Relaxed structures from a DFT study of interstitial H in amorphous In-Zn oxide (In:Zn = 2:1)

They can include metastable forms and reference structures, such as a clean host or a free molecule. Learned potentials proposed many of the starting structures, and made any amorphous part.

A periodic cell (In48O96Zn24), relaxed in r2SCAN:
168
Lattice="12.9793 0 0 0 12.9793 0 0 0 12.9793" pbc="T T T"
O 10.587 5.179 0.075
In 7.398 1.639 0.261
Zn 10.351 3.257 0.393
In 12.574 11.045 0.403
O 0.321 1.712 0.497
In 4.268 7.644 0.504
In 10.401 8.665 0.5
O 4.819 5.632 0.619
O 2.199 6.989 0.606
O 10.926 12.507 0.552
O 12.111 7.252 0.82
Zn 7.133 9.986 0.838
O 9.004 10.412 0.814
O 5.312 1.381 0.903
Zn 7.604 6.789 0.857
O 8.494 3.225 0.971
In 2.701 4.895 1.029
O 6.295 8.229 1.051
O 3.992 9.667 1.133
Zn 1.907 0.545 1.242
O 7.759 0.159 1.726
O 9.276 7.401 1.798
O 11.524 9.851 1.832
In 5.68 12.389 1.811
O 0.773 12.016 1.914
In 0.3 3.186 1.971
Zn 0.746 7.328 1.951
In 2.301 10.499 2.002
O 11.213 3.723 2.175
In 10.892 5.94 2.17
O 3.508 12.427 2.222
In 9.717 11.99 2.251
O 2.129 2.05 2.507
O 1.029 5.169 2.529
O 7.243 5.757 2.538
In 4.223 2.05 2.738
O 3.866 4.114 2.722
Zn 8.337 4.133 2.651
O 6.454 10.624 2.726
In 5.238 5.606 2.845
O 3.975 7.287 2.941
In 5.103 9.081 2.932
O 1.196 8.944 3.038
O 9.857 0.919 3.379
O 12.118 7.086 3.543
Zn 12.831 12.773 3.486
O 5.661 0.737 3.594
O 12.726 1.808 3.61
In 12.067 9.335 3.733
In 7.73 0.969 3.832
O 9.598 5.467 3.865
In 8.364 7.189 3.893
O 11.374 11.583 3.885
In 10.83 2.615 4.025
O 3.523 10.179 4.004
O 8.547 11.804 4.021
Zn 3.199 12.325 4.119
O 8.17 3.048 4.23
Zn 2.594 8.216 4.296
O 6.494 8.222 4.317
In 0.411 5.684 4.495
In 7.517 10.163 4.617
In 1.435 2.078 4.83
O 3.59 2.095 4.844
O 9.224 8.916 4.79
O 1.325 12.872 4.825
O 5.564 4.927 4.877
O 11.857 4.257 5.006
In 10.089 12.516 5.301
O 1.648 4.224 5.407
Zn 7.396 4.347 5.453
In 3.749 4.101 5.599
O 1.378 7.202 5.679
O 3.954 8.183 5.832
O 12.085 9.391 5.777
O 10.772 1.47 5.932
In 10.281 5.196 5.91
O 7.712 6.295 5.863
O 8.055 0.651 5.99
In 5.635 6.901 5.967
O 3.593 12.288 6.009
In 4.103 10.252 6.132
O 6.289 10.656 6.241
Zn 4.28 1.155 6.392
In 10.243 9.236 6.694
Zn 0.47 8.614 6.829
O 9.549 11.235 6.845
In 1.5 12.128 6.802
O 8.794 4.036 6.937
O 10.252 7.045 6.896
O 0.835 2.168 6.992
O 4.143 5.653 7.011
Zn 2.796 7.03 7.033
O 1.89 10.052 7.07
Zn 6.943 12.529 7.101
In 9.138 1.992 7.21
Zn 0.688 4.204 7.235
Zn 12.119 1.326 7.35
O 3.623 2.877 7.355
Zn 8.161 7.101 7.589
O 12.62 12.465 7.662
O 5.422 0.619 7.805
O 11.81 4.572 7.821
O 6.101 7.6 7.913
In 6.475 9.683 8.23
O 8.555 8.988 8.262
O 4.428 10.367 8.275
O 12.808 7.658 8.526
O 1.888 4.95 8.634
O 2.415 12.927 8.587
O 10.789 1.877 8.679
In 2.159 2.025 8.706
O 6.233 3.936 8.687
In 11.138 6.369 8.654
In 4.093 4.423 8.796
Zn 8.063 4.451 8.834
O 7.134 11.596 8.845
O 8.018 1.423 8.873
O 2.884 7.759 8.888
O 11.068 9.989 8.923
In 9.222 11.126 8.934
In 2.527 9.818 9.13
In 4.355 12.327 9.163
O 8.906 6.34 9.291
In 6.07 1.986 9.392
Zn 1.306 6.574 9.452
In 12.298 11.811 9.576
In 11.646 3.426 9.773
In 4.806 7.549 9.838
O 3.844 2.484 9.979
O 0.74 10.267 10.006
O 0.604 2.537 10.073
O 9.268 3.739 10.198
O 10.349 12.474 10.175
O 6.326 8.855 10.298
In 12.168 8.871 10.333
In 9.419 1.501 10.406
In 8.323 8.359 10.427
O 11.571 5.412 10.49
O 4.59 5.617 10.453
O 5.492 0.294 10.652
O 3.409 11.1 10.683
O 8.434 10.464 10.879
O 0.569 7.405 11.128
Zn 6.917 11.929 11.084
In 9.395 5.51 11.369
O 12.955 12.415 11.522
O 6.304 2.775 11.637
O 9.902 7.674 11.558
O 3.786 8.444 11.572
Zn 1.862 11.872 11.566
O 10.927 2.305 11.734
O 8.294 0.341 11.81
In 1.497 2.603 11.94
In 5.753 4.748 11.931
In 4.391 1.649 11.979
O 11.351 9.973 11.985
O 7.459 5.989 12.072
Zn 4.469 10.282 12.142
In 9.708 11.564 12.079
Zn 1.839 8.443 12.193
O 2.561 0.633 12.298
In 12.54 5.894 12.304
Zn 11.96 0.847 12.431
O 3.324 3.397 12.644
O 6.007 11.277 12.796
O 0.782 4.365 12.942
O 1.503 10.217 12.931

A periodic cell (HIn48O96Zn24, charge +1), relaxed in r2SCAN:
169
Lattice="12.9793 0 0 0 12.9793 0 0 0 12.9793" pbc="T T T"
O 10.549 5.172 0.073
In 7.424 1.589 0.248
Zn 10.341 3.256 0.413
In 12.572 11.027 0.44
O 0.358 1.758 0.507
In 4.283 7.636 0.537
O 10.921 12.48 0.549
O 4.771 5.626 0.669
O 2.192 7.009 0.664
In 10.354 8.696 0.686
O 12.062 7.27 0.804
Zn 7.119 9.955 0.821
O 8.985 10.416 0.786
O 5.33 1.377 0.91
Zn 7.58 6.726 0.886
O 8.507 3.147 1.019
In 2.684 4.904 1.05
O 6.303 8.201 1.079
O 3.991 9.672 1.127
Zn 1.91 0.569 1.269
O 7.763 0.12 1.732
In 5.674 12.386 1.806
O 9.239 7.358 1.875
O 11.485 9.924 1.91
O 0.778 12.023 1.911
In 0.297 3.196 1.994
Zn 0.699 7.345 1.953
In 2.317 10.517 2.013
O 11.209 3.726 2.184
In 10.864 5.917 2.197
O 3.509 12.444 2.22
In 9.711 11.977 2.253
O 2.133 2.061 2.531
O 1.01 5.159 2.522
O 7.227 5.7 2.583
O 3.844 4.11 2.746
Zn 8.315 4.085 2.675
O 6.444 10.617 2.697
In 4.238 2.056 2.752
In 5.219 5.596 2.874
In 5.087 9.077 2.936
O 3.963 7.287 2.957
O 1.184 8.977 3.029
O 9.869 0.89 3.384
O 12.133 7.098 3.511
Zn 12.84 12.797 3.491
O 5.668 0.717 3.604
O 12.708 1.822 3.618
In 7.74 0.936 3.841
In 12.109 9.369 3.774
O 9.611 5.42 3.932
In 8.335 7.12 3.915
In 10.799 2.629 4.025
O 3.515 10.205 3.982
O 11.429 11.586 3.953
O 8.583 11.765 4.051
Zn 3.212 12.378 4.122
O 8.179 3.005 4.266
Zn 2.595 8.2 4.269
O 6.473 8.206 4.311
In 0.403 5.691 4.487
In 7.465 10.148 4.556
O 9.186 8.914 4.67
In 1.435 2.115 4.819
O 3.594 2.114 4.842
O 1.336 12.911 4.816
O 5.559 4.919 4.897
O 11.884 4.24 5.034
In 10.121 12.512 5.323
O 1.651 4.254 5.407
Zn 7.407 4.34 5.463
In 3.74 4.121 5.603
O 1.412 7.208 5.631
O 3.959 8.21 5.82
O 12.025 9.299 5.811
O 10.721 1.508 5.929
O 7.676 6.286 5.877
O 8.074 0.574 6.014
In 10.334 5.149 6.011
In 5.614 6.901 5.967
O 3.583 12.332 6.022
In 4.055 10.281 6.103
O 6.249 10.687 6.181
Zn 4.258 1.202 6.405
In 10.102 9.132 6.532
Zn 0.517 8.627 6.779
In 1.491 12.173 6.788
O 10.179 7.007 6.943
O 0.829 2.225 6.981
O 8.782 4.019 6.968
O 4.114 5.668 7.029
Zn 2.813 7.088 7.027
O 1.899 10.096 7.003
O 9.896 11.21 6.952
Zn 6.799 12.528 7.015
In 9.097 1.977 7.23
Zn 0.691 4.26 7.228
Zn 12.106 1.42 7.276
O 3.6 2.89 7.352
Zn 8.119 7.059 7.614
O 12.602 12.547 7.63
O 5.377 0.638 7.821
O 11.826 4.718 7.847
O 6.079 7.611 7.907
O 8.497 9.097 8.048
In 6.404 9.7 8.177
O 4.381 10.425 8.246
O 0.087 7.731 8.482
O 6.226 3.84 8.631
O 2.307 12.964 8.642
O 10.819 1.894 8.688
In 2.129 2.102 8.712
O 1.889 4.848 8.717
In 11.258 6.615 8.699
In 4.125 4.401 8.793
Zn 8.002 4.483 8.84
In 9.112 11.317 8.84
O 7.052 11.619 8.78
O 8.06 1.287 8.9
O 2.952 7.787 8.897
In 2.49 9.826 9.08
In 4.275 12.357 9.169
In 6.111 1.93 9.418
O 8.615 6.343 9.41
Zn 1.414 6.553 9.448
In 12.574 12.338 9.641
In 11.607 3.522 9.737
O 10.586 8.383 9.669
O 0.625 10.473 9.748
In 4.873 7.54 9.859
O 3.824 2.456 9.994
O 0.522 2.453 10.093
O 9.259 3.7 10.149
O 10.483 12.367 10.097
In 8.404 8.425 10.2
O 6.364 8.909 10.256
In 9.469 1.489 10.414
O 4.622 5.599 10.439
In 12.397 8.973 10.391
O 11.463 5.486 10.512
O 5.473 0.242 10.653
O 8.498 10.513 10.741
O 3.356 11.056 10.673
O 0.645 7.388 11.137
Zn 6.919 11.903 11.074
H 10.249 7.84 11.288
In 9.254 5.402 11.398
O 6.314 2.709 11.62
O 3.836 8.411 11.595
O 0.043 12.478 11.641
Zn 1.936 11.877 11.693
O 8.348 0.287 11.785
O 10.915 2.295 11.76
In 1.52 2.632 11.922
O 9.506 7.638 11.909
In 4.405 1.62 11.983
In 5.616 4.647 11.993
In 9.765 11.508 12.033
O 11.362 9.898 12.051
Zn 4.501 10.244 12.101
O 7.383 5.743 12.233
Zn 1.901 8.402 12.24
O 2.579 0.653 12.334
In 12.507 5.892 12.301
Zn 11.938 0.887 12.564
O 3.379 3.432 12.621
O 6.016 11.253 12.769
O 0.805 4.395 12.905
O 1.49 10.205 12.903

A periodic cell (HIn48O96Zn24, charge +1), relaxed in HSE06:
169
Lattice="12.9793 0 0 0 12.9793 0 0 0 12.9793" pbc="T T T"
O 10.552 5.156 0.066
In 7.412 1.6 0.261
Zn 10.34 3.25 0.44
O 0.378 1.738 0.536
In 4.345 7.62 0.477
In 12.566 11.012 0.495
O 4.833 5.622 0.6
O 2.276 6.954 0.572
O 10.914 12.473 0.577
In 10.377 8.687 0.742
Zn 7.161 9.97 0.817
O 9.032 10.429 0.839
O 5.326 1.372 0.913
Zn 7.602 6.727 0.882
O 12.09 7.194 0.878
O 8.501 3.15 1.015
In 2.754 4.887 0.96
O 6.336 8.212 1.037
O 3.983 9.624 1.099
Zn 1.948 0.535 1.285
In 5.633 12.352 1.746
O 7.708 0.149 1.755
Zn 0.817 7.21 1.885
O 9.275 7.326 1.911
O 0.79 11.978 1.934
In 0.387 3.212 1.986
O 11.584 9.83 1.959
In 2.317 10.459 2.008
O 3.483 12.335 2.133
O 11.304 3.727 2.174
In 10.837 5.849 2.209
In 9.652 12.156 2.286
O 2.193 2.028 2.55
O 1.084 5.194 2.542
O 3.895 4.094 2.606
O 7.2 5.739 2.569
Zn 8.17 4.011 2.693
O 6.436 10.607 2.667
In 4.292 2.088 2.781
In 5.205 5.597 2.857
O 3.979 7.288 2.918
In 5.097 9.063 2.894
O 1.228 8.831 2.992
O 9.649 1.169 3.428
Zn 12.874 12.776 3.512
O 5.496 0.538 3.603
O 12.792 1.847 3.617
O 12.007 6.968 3.629
In 12.174 9.098 3.729
O 11.25 11.841 3.815
In 7.561 0.96 3.892
O 9.505 5.248 3.924
In 8.304 7.075 3.915
In 10.936 2.638 4.03
O 3.536 10.184 3.97
O 7.309 3.027 4.096
O 8.49 11.849 4.069
Zn 3.361 12.375 4.074
Zn 2.644 8.162 4.269
O 6.462 8.222 4.302
In 0.42 5.668 4.502
In 7.45 10.16 4.518
O 9.131 8.89 4.662
In 1.504 2.102 4.828
O 1.375 12.918 4.819
O 3.647 2.204 4.87
O 5.405 5.094 4.905
O 11.871 4.26 5.066
In 10.027 12.579 5.327
O 1.65 4.248 5.427
Zn 7.281 4.35 5.464
O 1.401 7.209 5.634
In 3.719 4.175 5.702
O 12.031 9.344 5.731
O 3.942 8.233 5.844
O 10.729 1.52 5.947
O 7.657 6.276 5.873
O 8.061 0.635 6.047
In 10.294 5.159 5.992
In 5.6 6.957 5.968
O 3.615 12.339 5.999
In 4.074 10.296 6.1
O 6.269 10.686 6.18
Zn 4.262 1.219 6.423
In 10.104 9.157 6.466
Zn 0.5 8.657 6.769
In 1.529 12.192 6.777
O 8.751 3.991 6.896
O 10.195 7.026 6.911
O 9.908 11.221 6.931
O 0.844 2.221 6.992
Zn 2.804 7.097 7.044
O 1.902 10.12 7.01
Zn 6.814 12.533 7.039
O 4.123 5.7 7.127
Zn 12.123 1.391 7.287
In 9.125 1.987 7.277
Zn 0.671 4.248 7.255
O 3.604 2.903 7.39
Zn 8.129 7.091 7.595
O 12.659 12.543 7.668
O 5.39 0.641 7.836
O 11.795 4.724 7.862
O 6.101 7.656 7.88
O 8.54 9.117 8.052
In 6.432 9.725 8.179
O 4.403 10.447 8.245
O 0.067 7.739 8.466
O 2.359 0.007 8.605
O 10.832 1.882 8.709
In 2.133 2.103 8.728
O 6.229 3.854 8.683
O 1.878 4.866 8.727
In 11.248 6.627 8.69
In 4.117 4.404 8.845
Zn 8.021 4.474 8.833
In 9.154 11.249 8.844
O 7.114 11.621 8.785
O 8.068 1.347 8.939
O 2.941 7.824 8.91
In 2.497 9.857 9.069
In 4.286 12.37 9.18
In 6.105 1.938 9.424
O 8.65 6.349 9.38
Zn 1.398 6.576 9.45
In 11.603 3.53 9.732
O 10.602 8.374 9.703
In 12.556 12.289 9.658
In 4.875 7.559 9.82
O 0.619 10.444 9.756
O 3.84 2.455 9.988
O 0.53 2.489 10.096
O 9.301 3.714 10.139
O 10.482 12.327 10.102
In 8.422 8.411 10.211
O 6.394 8.885 10.223
In 9.484 1.48 10.436
O 4.667 5.631 10.439
In 12.4 8.963 10.428
O 11.489 5.493 10.512
O 5.478 0.256 10.656
O 3.347 11.067 10.663
O 8.522 10.494 10.761
Zn 6.947 11.931 11.075
O 0.631 7.388 11.157
H 10.266 7.881 11.312
In 9.311 5.415 11.376
O 6.31 2.719 11.638
O 3.868 8.42 11.564
O 0.031 12.462 11.645
Zn 1.928 11.868 11.716
O 8.366 0.291 11.813
O 10.912 2.272 11.781
In 1.489 2.603 11.934
In 5.721 4.683 11.943
O 9.534 7.656 11.932
In 4.399 1.641 11.987
O 11.377 9.884 12.101
Zn 4.499 10.251 12.096
In 9.775 11.483 12.064
O 7.456 5.769 12.201
Zn 1.94 8.4 12.218
O 2.584 0.65 12.322
In 12.503 5.872 12.318
Zn 11.949 0.872 12.59
O 3.33 3.407 12.567
O 6.027 11.249 12.758
O 0.801 4.381 12.935
O 1.477 10.188 12.91

A periodic cell (HIn48O96Zn24, charge +1), relaxed in r2SCAN:
169
Lattice="12.9793 0 0 0 12.9793 0 0 0 12.9793" pbc="T T T"
O 10.579 5.179 0.062
In 7.411 1.645 0.264
Zn 10.36 3.261 0.41
In 4.3 7.614 0.397
O 0.348 1.671 0.543
O 2.247 6.946 0.513
In 10.443 8.638 0.53
In 12.569 11.043 0.487
O 4.865 5.615 0.557
O 10.896 12.512 0.598
Zn 7.625 6.761 0.828
Zn 7.168 9.932 0.793
O 9.024 10.391 0.846
O 5.332 1.389 0.924
In 2.747 4.88 0.948
O 12.143 7.19 0.884
O 8.5 3.233 0.956
O 6.309 8.198 0.981
O 3.98 9.607 1.084
Zn 1.931 0.495 1.295
O 7.707 0.161 1.745
In 5.662 12.318 1.657
O 9.291 7.366 1.8
Zn 0.855 7.248 1.896
O 11.573 9.781 1.875
In 0.373 3.194 1.972
In 2.315 10.457 2.045
O 0.778 11.974 1.982
O 3.51 12.317 2.094
O 11.282 3.717 2.152
In 10.872 5.88 2.182
In 9.637 12.06 2.268
O 2.173 2.004 2.55
O 1.053 5.223 2.542
O 7.21 5.78 2.5
O 3.866 4.097 2.627
Zn 8.182 4.053 2.653
O 6.452 10.578 2.65
In 4.27 2.069 2.751
In 5.215 5.592 2.818
O 3.947 7.261 2.912
In 5.107 9.023 2.856
O 1.224 8.828 3.048
O 9.664 1.104 3.448
Zn 12.809 12.737 3.52
O 5.469 0.459 3.596
O 12.766 1.807 3.574
O 11.937 7.002 3.687
In 12.088 9.174 3.73
O 9.476 5.269 3.814
O 11.227 11.696 3.801
In 7.541 0.942 3.862
In 8.334 7.13 3.864
In 10.928 2.617 4.011
O 7.294 3.023 4.015
O 3.617 10.178 3.98
O 8.44 11.837 4.041
Zn 3.786 12.285 4.029
Zn 2.625 8.125 4.287
O 6.47 8.196 4.291
In 0.381 5.664 4.508
In 7.455 10.133 4.545
In 1.485 2.017 4.814
O 9.173 8.899 4.763
O 3.656 2.146 4.855
O 5.429 5.057 4.878
O 1.149 12.906 4.945
O 11.82 4.258 5.034
In 9.987 12.597 5.256
O 1.611 4.18 5.415
Zn 7.252 4.31 5.434
In 3.705 4.136 5.655
O 1.35 7.172 5.694
In 10.191 5.193 5.848
O 7.713 6.253 5.831
O 3.912 8.17 5.84
O 12.098 9.429 5.761
O 10.773 1.483 5.945
O 3.614 12.287 5.949
O 8.026 0.658 6.014
In 5.611 6.919 5.956
In 4.091 10.227 6.142
O 6.291 10.654 6.225
Zn 4.257 1.175 6.418
In 10.217 9.221 6.611
O 8.724 3.974 6.841
Zn 0.444 8.586 6.843
In 1.553 12.094 6.754
O 10.257 7.024 6.855
O 9.952 11.335 6.921
O 0.834 2.114 7.023
Zn 2.765 7.01 7.046
O 4.132 5.659 7.091
O 1.87 10.041 7.101
Zn 6.896 12.533 7.106
Zn 0.673 4.165 7.241
Zn 12.113 1.357 7.339
In 9.144 1.972 7.255
H 11.786 11.802 7.321
O 3.594 2.867 7.375
Zn 8.166 7.105 7.547
O 12.523 12.333 7.717
O 5.385 0.595 7.827
O 11.8 4.495 7.838
O 6.128 7.618 7.871
O 8.599 9.018 8.176
In 6.492 9.695 8.217
O 4.424 10.368 8.285
O 12.797 7.626 8.528
In 11.151 6.318 8.607
O 2.336 12.896 8.558
O 10.801 1.815 8.697
In 2.143 2.018 8.729
O 6.229 3.914 8.695
O 1.86 4.889 8.675
In 4.078 4.398 8.834
Zn 8.057 4.436 8.799
O 7.206 11.59 8.812
O 8.02 1.395 8.902
O 2.868 7.737 8.886
In 9.272 11.113 8.94
O 11.102 9.989 9.023
O 8.916 6.336 9.247
In 2.513 9.791 9.163
In 4.292 12.334 9.186
In 6.072 1.964 9.403
Zn 1.295 6.539 9.463
In 11.655 3.392 9.782
In 4.819 7.538 9.78
In 12.302 11.708 9.786
O 3.853 2.431 9.973
O 0.586 2.465 10.1
O 9.286 3.725 10.146
O 0.732 10.164 10.095
O 10.364 12.462 10.232
O 6.367 8.819 10.253
In 9.423 1.48 10.433
In 8.364 8.331 10.402
In 12.1 8.768 10.402
O 11.589 5.388 10.481
O 4.621 5.621 10.451
O 5.493 0.264 10.653
O 3.381 11.104 10.689
O 8.452 10.434 10.875
Zn 6.94 11.915 11.04
O 0.562 7.36 11.15
In 9.451 5.496 11.319
O 10.033 7.691 11.474
O 3.781 8.456 11.495
O 6.321 2.763 11.63
O 0.007 12.418 11.627
Zn 1.89 11.84 11.686
O 8.29 0.317 11.831
O 10.925 2.297 11.752
In 5.84 4.758 11.884
In 4.404 1.644 11.989
In 1.486 2.534 11.96
O 7.529 6.03 12.007
O 11.367 9.991 12.042
Zn 4.462 10.263 12.12
In 9.7 11.535 12.114
Zn 1.831 8.459 12.163
O 2.591 0.61 12.33
In 12.545 5.854 12.323
Zn 11.937 0.851 12.512
O 3.311 3.367 12.592
O 6.031 11.227 12.739
O 0.79 4.324 12.965
O 1.496 10.198 12.976

A periodic cell (HIn48O96Zn24, charge +1), relaxed in HSE06:
169
Lattice="12.9793 0 0 0 12.9793 0 0 0 12.9793" pbc="T T T"
O 1.489 10.196 0.007
O 10.573 5.177 0.058
In 7.396 1.648 0.259
Zn 10.35 3.265 0.417
In 4.318 7.603 0.389
O 4.871 5.614 0.527
O 2.275 6.924 0.506
In 10.444 8.643 0.549
In 12.564 11.033 0.517
O 0.345 1.681 0.553
O 10.894 12.497 0.599
Zn 7.614 6.76 0.815
Zn 7.172 9.947 0.798
O 9.033 10.407 0.85
O 5.322 1.381 0.912
In 2.767 4.867 0.909
O 12.144 7.169 0.896
O 8.491 3.212 0.958
O 6.31 8.208 0.976
O 3.966 9.58 1.082
Zn 1.938 0.487 1.297
In 5.665 12.33 1.648
O 7.698 0.178 1.75
O 9.288 7.366 1.79
Zn 0.881 7.184 1.888
O 11.591 9.757 1.902
In 0.385 3.198 1.98
In 2.32 10.443 2.041
O 0.788 11.959 1.997
O 3.524 12.284 2.082
O 11.296 3.724 2.162
In 10.859 5.869 2.168
In 9.617 12.111 2.269
O 7.178 5.784 2.489
O 2.182 1.985 2.555
Zn 8.148 4.048 2.642
O 3.889 4.078 2.558
O 1.072 5.201 2.573
O 6.43 10.585 2.648
In 4.263 2.067 2.756
In 5.196 5.582 2.813
In 5.102 9.018 2.84
O 3.96 7.254 2.911
O 1.247 8.79 3.032
O 9.628 1.169 3.461
Zn 12.814 12.75 3.529
O 5.466 0.474 3.585
O 12.787 1.847 3.592
O 11.932 6.949 3.689
In 12.148 9.07 3.704
O 9.444 5.29 3.774
In 8.294 7.136 3.828
O 11.183 11.794 3.766
In 7.533 0.964 3.87
In 10.945 2.619 4.027
O 7.237 3.031 4.002
O 3.625 10.164 3.977
O 8.42 11.858 4.044
Zn 3.832 12.256 4.013
Zn 2.638 8.098 4.29
O 6.453 8.203 4.278
In 0.364 5.629 4.527
In 7.431 10.15 4.525
O 9.113 8.892 4.749
In 1.49 2.018 4.84
O 3.647 2.166 4.863
O 5.389 5.072 4.873
O 1.088 12.938 5.008
O 11.758 4.279 5.062
In 9.969 12.606 5.259
O 1.605 4.173 5.433
Zn 7.217 4.306 5.429
In 3.694 4.136 5.687
O 1.345 7.151 5.698
O 12.075 9.382 5.717
In 10.111 5.237 5.792
O 7.712 6.247 5.808
O 3.909 8.174 5.849
In 5.607 6.928 5.94
O 3.597 12.275 5.928
O 8.036 0.673 6.021
O 10.775 1.467 5.956
In 4.09 10.225 6.14
O 6.279 10.65 6.208
Zn 4.233 1.166 6.427
In 10.186 9.213 6.544
O 8.721 3.971 6.824
O 10.259 7.02 6.843
Zn 0.426 8.578 6.837
In 1.555 12.093 6.769
O 9.98 11.314 6.907
O 0.847 2.119 7.059
O 4.15 5.657 7.098
Zn 2.774 7.001 7.056
O 1.857 10.047 7.105
Zn 6.897 12.541 7.1
Zn 12.119 1.356 7.35
In 9.161 1.982 7.257
Zn 0.702 4.162 7.288
H 11.8 11.806 7.347
O 3.593 2.87 7.388
Zn 8.159 7.109 7.543
O 5.383 0.589 7.827
O 6.139 7.638 7.834
O 12.53 12.33 7.752
O 11.847 4.486 7.901
O 8.618 9.028 8.158
In 6.504 9.702 8.197
O 4.431 10.377 8.276
O 12.777 7.627 8.542
O 2.368 12.906 8.543
In 11.153 6.301 8.591
O 10.801 1.831 8.707
O 6.232 3.898 8.707
O 1.903 4.926 8.683
In 2.155 2.012 8.75
In 4.093 4.398 8.839
Zn 8.068 4.413 8.807
O 7.239 11.581 8.78
O 8.03 1.433 8.906
O 2.883 7.761 8.893
In 9.291 11.112 8.927
O 11.105 10.006 9.091
O 8.935 6.343 9.233
In 2.516 9.804 9.151
In 4.301 12.329 9.186
In 6.072 1.955 9.399
Zn 1.298 6.562 9.476
In 11.656 3.398 9.802
In 4.83 7.549 9.775
In 12.293 11.7 9.809
O 3.867 2.426 9.966
O 0.604 2.491 10.112
O 0.744 10.169 10.088
O 9.297 3.736 10.164
O 6.398 8.799 10.21
O 10.357 12.465 10.234
In 9.431 1.483 10.434
O 4.665 5.632 10.427
In 8.398 8.362 10.369
In 12.125 8.777 10.418
O 11.584 5.402 10.491
O 5.494 0.262 10.642
O 3.383 11.1 10.68
O 8.456 10.451 10.867
Zn 6.955 11.934 11.058
O 0.557 7.365 11.169
In 9.457 5.516 11.313
O 10 7.702 11.492
O 3.808 8.447 11.501
O 6.3 2.762 11.637
O 12.977 12.404 11.637
Zn 1.885 11.832 11.687
O 8.298 0.333 11.838
O 10.926 2.29 11.754
In 5.855 4.757 11.867
In 4.394 1.646 11.981
In 1.471 2.532 11.975
O 7.539 5.99 12.015
O 11.377 9.975 12.073
Zn 4.456 10.264 12.128
In 9.713 11.526 12.111
Zn 1.851 8.453 12.176
O 2.587 0.612 12.325
In 12.534 5.848 12.327
Zn 11.936 0.844 12.526
O 3.291 3.359 12.561
O 6.026 11.233 12.745
O 0.792 4.335 12.976
